Relaxed structures from a DFT study of interstitial C at the coincidence interface of Si-terminated NiSi2(111) with Ta-terminated WC-type TaN(0001)

They can include metastable forms and reference structures, such as a clean host or a free molecule. Learned potentials proposed many of the starting structures, and made any amorphous part.

A slab (N36Ni35Si70Ta48), relaxed in r2SCAN with the first 45 atoms held:
189
Lattice="9.52 3.2978 0 -7.616 6.5957 0 0 0 37.73" pbc="T T F"
N -1.901 5.497 13.609
N 4.792 1.668 13.718
N -0.963 2.733 13.705
N 0.956 4.913 13.718
N -4.764 6.067 13.705
N 5.685 6.612 13.718
N 0.023 7.691 13.705
N 0.003 0 13.788
N 1.926 2.192 13.76
N 6.664 3.868 13.76
N 3.811 4.398 13.818
N 2.843 7.133 13.76
Ta -2.244 3.912 15.079
Ta -0.357 5.992 15.079
Ta -3.102 6.586 15.079
Ta 6.405 2.235 15.177
Ta 0.641 3.232 15.177
Ta 4.386 7.726 15.177
Ta -1.255 1.158 15.26
Ta 3.573 2.709 15.299
Ta 5.392 5.036 15.299
Ta 2.468 5.448 15.299
Ta -5.982 7.107 15.26
Ta 1.534 8.226 15.26
Si 0.003 0 17.331
Si 5.538 3.339 17.341
Si 2.03 3.431 17.341
Si 3.864 6.423 17.341
Si -1.952 3.1 17.37
Si -3.952 6.74 17.37
Si 0.2 6.652 17.37
Ni -1.901 5.497 17.716
Ni 0.037 2.179 18.001
Ni -5.744 5.477 18.001
Ni 0.003 8.835 18.001
Ni 3.757 2.242 18.319
Ni 5.705 5.429 18.319
Ni 1.97 5.522 18.319
Si -3.797 4.417 18.76
Si -0.018 4.395 18.76
Si -1.888 7.679 18.76
Si 1.878 1.1 18.882
Si 7.633 4.373 18.882
Si 1.921 7.72 18.882
Si 3.811 4.398 19.055
Ta 0.19 5.978 5.085
N -1.583 6.21 5.757
Ta 1.472 0.594 6.513
Ta -1.291 1.136 6.513
Ta 3.446 2.781 6.504
Ta 0.631 3.445 6.537
Ta -5.055 4.422 6.511
Ta 5.422 4.98 6.516
Ta -3.366 6.739 6.463
Ta 1.525 8.172 6.52
Ta -1.211 8.688 6.524
Ta -2.112 4.213 6.582
Ta 2.546 5.481 6.551
N -0.023 0.03 7.987
N 1.9 2.208 7.983
N -0.969 2.793 7.977
N -3.794 3.325 7.963
N 6.665 3.836 7.96
N 3.843 4.394 7.994
N -4.804 6.068 7.988
N 2.857 7.155 7.992
N 0.015 7.755 8.049
N -2.876 8.224 7.978
N 1.035 4.904 8.083
Ta -0.284 6.048 9.32
Ta 1.573 0.56 9.405
Ta -1.274 1.111 9.401
Ta 3.499 2.746 9.408
Ta 0.643 3.3 9.408
Ta -2.223 3.843 9.401
Ta -5.075 4.408 9.396
Ta 5.401 4.949 9.402
Ta 2.557 5.494 9.423
Ta -3.179 6.579 9.375
Ta 1.585 8.255 9.409
Ta -1.268 8.79 9.396
N 4.761 1.655 10.844
N 0.963 4.949 10.848
N -1.896 5.495 10.817
N -4.769 6.053 10.843
N 0.008 7.694 10.839
N -0.003 0.005 10.866
N 1.914 2.199 10.867
N -0.947 2.738 10.857
N 6.663 3.851 10.861
N 3.817 4.396 10.875
N 5.698 6.59 10.851
N 2.856 7.149 10.873
Ta -0.308 6.043 12.24
Ta -3.17 6.603 12.249
Ta 1.587 0.555 12.316
Ta 6.356 2.208 12.295
Ta 3.5 2.753 12.328
Ta 0.643 3.287 12.3
Ta -2.225 3.843 12.254
Ta 8.25 4.395 12.316
Ta 5.39 4.949 12.328
Ta 2.544 5.49 12.329
Ta 4.431 7.697 12.298
Ta 1.592 8.245 12.315
Si -1.899 5.499 20.215
Si 0.003 2.199 20.357
Si -5.708 5.502 20.357
Si 0.008 8.797 20.357
Si 3.805 2.224 20.546
Si 1.932 5.496 20.546
Si 5.702 5.481 20.546
Ni -3.795 4.442 21.148
Ni -0.035 4.385 21.149
Ni -1.866 7.671 21.148
Ni 1.876 1.082 21.218
Ni 7.654 4.382 21.218
Ni 1.908 7.736 21.219
Ni 3.813 4.4 21.387
Si 0.004 0.004 22.035
Si -1.915 3.304 21.969
Si 1.875 3.29 21.997
Si 5.742 3.276 21.997
Si -3.793 6.611 21.968
Si 0.01 6.584 21.969
Si 3.821 6.633 21.998
Si 1.897 1.092 23.547
Si -3.796 4.428 23.505
Si -0.017 4.396 23.505
Si 7.641 4.399 23.548
Si -1.879 7.684 23.504
Si 1.906 7.719 23.549
Si 3.814 4.404 23.643
Ni -1.915 3.304 24.311
Ni 1.878 3.294 24.327
Ni 5.743 3.282 24.327
Ni -3.795 6.618 24.31
Ni 0.015 6.588 24.31
Ni 3.821 6.635 24.328
Ni 0.006 0.007 24.372
Si -0.016 2.207 25.124
Si 3.809 2.21 25.103
Si -5.697 5.52 25.124
Si -1.9 5.504 25.099
Si 1.913 5.503 25.103
Si 5.714 5.499 25.103
Si 0.012 8.783 25.124
Si -1.903 3.307 26.648
Si -3.8 6.607 26.648
Si 0.006 6.599 26.648
Si 0.005 0.008 26.683
Si 1.896 3.303 26.661
Si 5.726 3.296 26.661
Si 3.816 6.616 26.661
Ni 3.81 2.209 27.432
Ni -1.899 5.504 27.43
Ni 1.912 5.506 27.432
Ni 5.716 5.5 27.432
Ni -0.006 2.21 27.453
Ni -5.698 5.512 27.453
Ni 0.008 8.79 27.453
Si 1.906 1.113 28.227
Si -3.799 4.403 28.223
Si 0.004 4.409 28.223
Si 3.812 4.404 28.219
Si 7.617 4.399 28.227
Si -1.903 7.7 28.223
Si 1.916 7.702 28.227
Si 0.004 2.205 29.814
Si 3.815 2.203 29.804
Si -5.7 5.504 29.814
Si -1.895 5.501 29.803
Si 1.913 5.502 29.803
Si 5.721 5.5 29.803
Si 0.009 8.795 29.814
Ni 1.911 1.108 30.511
Ni -3.797 4.4 30.506
Ni 0.009 4.406 30.506
Ni 3.816 4.402 30.503
Ni 7.622 4.4 30.511
Ni -1.899 7.699 30.506
Ni 1.916 7.699 30.51
Si 0.009 0.006 31.223
Si -1.894 3.303 31.222
Si 1.912 3.307 31.218
Si 5.718 3.301 31.218
Si -3.8 6.601 31.223
Si 0.008 6.603 31.222
Si 3.82 6.6 31.217

A slab (N36Ni35Si70Ta48), relaxed in r2SCAN with the first 45 atoms held:
189
Lattice="9.52 3.2978 0 -7.616 6.5957 0 0 0 37.73" pbc="T T F"
N -1.901 5.497 13.609
N 4.792 1.668 13.718
N -0.963 2.733 13.705
N 0.956 4.913 13.718
N -4.764 6.067 13.705
N 5.685 6.612 13.718
N 0.023 7.691 13.705
N 0.003 0 13.788
N 1.926 2.192 13.76
N 6.664 3.868 13.76
N 3.811 4.398 13.818
N 2.843 7.133 13.76
Ta -2.244 3.912 15.079
Ta -0.357 5.992 15.079
Ta -3.102 6.586 15.079
Ta 6.405 2.235 15.177
Ta 0.641 3.232 15.177
Ta 4.386 7.726 15.177
Ta -1.255 1.158 15.26
Ta 3.573 2.709 15.299
Ta 5.392 5.036 15.299
Ta 2.468 5.448 15.299
Ta -5.982 7.107 15.26
Ta 1.534 8.226 15.26
Si 0.003 0 17.331
Si 5.538 3.339 17.341
Si 2.03 3.431 17.341
Si 3.864 6.423 17.341
Si -1.952 3.1 17.37
Si -3.952 6.74 17.37
Si 0.2 6.652 17.37
Ni -1.901 5.497 17.716
Ni 0.037 2.179 18.001
Ni -5.744 5.477 18.001
Ni 0.003 8.835 18.001
Ni 3.757 2.242 18.319
Ni 5.705 5.429 18.319
Ni 1.97 5.522 18.319
Si -3.797 4.417 18.76
Si -0.018 4.395 18.76
Si -1.888 7.679 18.76
Si 1.878 1.1 18.882
Si 7.633 4.373 18.882
Si 1.921 7.72 18.882
Si 3.811 4.398 19.055
Ta 1.589 0.551 6.509
Ta -1.267 1.099 6.509
Ta 6.35 2.201 6.506
Ta 3.493 2.751 6.511
Ta 0.639 3.298 6.506
Ta -2.219 3.847 6.499
Ta -5.076 4.398 6.506
Ta 5.397 4.947 6.511
Ta 2.543 5.497 6.511
Ta -0.313 6.047 6.499
Ta -3.172 6.598 6.499
Ta 1.59 8.246 6.509
N 0.002 0.001 7.982
N 4.763 1.654 7.977
N 1.908 2.199 7.982
N -0.948 2.746 7.976
N 6.666 3.85 7.981
N 3.811 4.398 7.985
N 0.959 4.946 7.977
N -1.901 5.498 7.968
N -4.76 6.047 7.976
N 5.712 6.594 7.977
N 2.858 7.145 7.982
N 0.004 7.699 7.976
Ta 1.588 0.551 9.402
Ta -1.267 1.099 9.402
Ta 6.35 2.202 9.396
Ta 3.494 2.751 9.406
Ta 0.639 3.296 9.396
Ta -2.22 3.846 9.383
Ta -5.077 4.397 9.396
Ta 5.396 4.947 9.406
Ta 2.543 5.496 9.406
Ta -0.312 6.047 9.383
Ta -3.172 6.599 9.383
Ta 1.591 8.246 9.402
N 4.764 1.659 10.844
N -0.948 2.742 10.842
N 0.963 4.941 10.845
N -1.901 5.497 10.819
N -4.764 6.049 10.842
N 5.706 6.593 10.844
N 0.008 7.7 10.842
N 0.003 0.001 10.861
N 1.912 2.197 10.858
N 6.666 3.853 10.858
N 3.811 4.398 10.869
N 2.855 7.143 10.858
Ta 1.588 0.554 12.315
Ta 6.357 2.21 12.296
Ta 3.499 2.755 12.328
Ta 0.643 3.287 12.296
Ta -2.226 3.841 12.256
Ta 8.251 4.394 12.315
Ta 5.39 4.949 12.328
Ta 2.544 5.489 12.328
Ta -0.304 6.044 12.256
Ta -3.173 6.607 12.256
Ta 4.433 7.697 12.296
Ta 1.594 8.245 12.315
Si -1.899 5.493 20.214
Si 0.002 2.192 20.357
Si -5.709 5.494 20.357
Si 0.007 8.79 20.357
Si 3.804 2.216 20.545
Si 1.931 5.488 20.546
Si 5.702 5.473 20.546
Ni -3.796 4.434 21.148
Ni -0.036 4.377 21.149
Ni -1.867 7.662 21.147
Ni 1.875 1.074 21.218
Ni 7.653 4.373 21.218
Ni 1.907 7.727 21.219
Ni 3.812 4.391 21.387
Si -1.916 3.294 21.969
Si 1.874 3.281 21.997
Si 5.741 3.267 21.997
Si -3.794 6.602 21.968
Si 0.009 6.574 21.968
Si 3.821 6.623 21.997
Si 1.908 9.887 22.034
Si 1.896 1.076 23.547
Si -3.797 4.412 23.505
Si -0.019 4.38 23.505
Si 7.639 4.383 23.548
Si -1.88 7.668 23.504
Si 1.904 7.703 23.548
Si 3.813 4.387 23.642
Ni -1.917 3.287 24.31
Ni 1.876 3.277 24.327
Ni 5.741 3.265 24.327
Ni -3.796 6.601 24.31
Ni 0.014 6.571 24.31
Ni 3.819 6.618 24.327
Ni 1.908 9.884 24.371
Si -0.017 2.189 25.124
Si 3.808 2.192 25.102
Si -5.699 5.502 25.123
Si -1.902 5.486 25.098
Si 1.911 5.486 25.102
Si 5.713 5.481 25.102
Si 0.011 8.765 25.123
Si -1.905 3.285 26.648
Si -3.802 6.585 26.647
Si 0.004 6.578 26.647
Si 1.894 3.281 26.66
Si 5.724 3.274 26.66
Si 3.815 6.594 26.66
Si 1.907 9.88 26.682
Ni 3.808 2.186 27.432
Ni -1.901 5.482 27.43
Ni 1.911 5.483 27.431
Ni 5.714 5.477 27.431
Ni -0.008 2.187 27.452
Ni -5.7 5.49 27.452
Ni 0.006 8.768 27.452
Si 1.904 1.09 28.226
Si -3.801 4.38 28.222
Si 0.002 4.386 28.222
Si 3.81 4.381 28.218
Si 7.615 4.375 28.226
Si -1.905 7.677 28.222
Si 1.914 7.679 28.226
Si 0.002 2.18 29.814
Si 3.813 2.178 29.803
Si -5.702 5.479 29.813
Si -1.897 5.477 29.802
Si 1.911 5.477 29.802
Si 5.719 5.475 29.803
Si 0.007 8.77 29.813
Ni 1.909 1.083 30.51
Ni -3.799 4.375 30.505
Ni 0.006 4.381 30.505
Ni 3.814 4.377 30.502
Ni 7.62 4.375 30.51
Ni -1.901 7.674 30.506
Ni 1.914 7.674 30.509
Si -1.896 3.278 31.221
Si 1.91 3.282 31.217
Si 5.715 3.276 31.217
Si -3.802 6.575 31.222
Si 0.006 6.578 31.222
Si 3.818 6.575 31.216
Si 1.91 9.874 31.222
